Relaxed surfaces of AuAs3Th4 (I4/mmm)

Miller indices refer to the conventional cell with roughly a = 6.0 Å, c = 12.1 Å. A slab's termination, or an adsorbate's site, needn't be the most stable one. Unless it was free, the lattice is the bulk crystal's, which may come from another functional.

A (001) slab (9 As, 3 Au and 12 Th atoms), relaxed in r2SCAN+rVV10 with the first 8 atoms held:
24
Lattice="6.022 0 0 0 6.022 0 0 0 30.6806" pbc="T T F"
As 0 0 13.823
Th 3.011 0 13.823
Th 0 3.011 13.823
Au 3.011 3.011 13.823
Th 0 0 16.8
As 3.011 0 16.829
As 0 3.011 16.829
Th 3.011 3.011 16.858
As 3.011 3.011 7.7
Au 0 0 7.87
Th 3.011 0 7.937
Th 0 3.011 7.937
Th 0 0 10.84
As 3.011 0 10.829
As 0 3.011 10.829
Th 3.011 3.011 10.786
Au 0 0 19.836
Th 3.011 0 19.842
Th 0 3.011 19.842
As 3.011 3.011 19.808
Th 0 0 22.727
Th 3.011 3.011 22.679
As 3.011 0 22.987
As 0 3.011 22.987
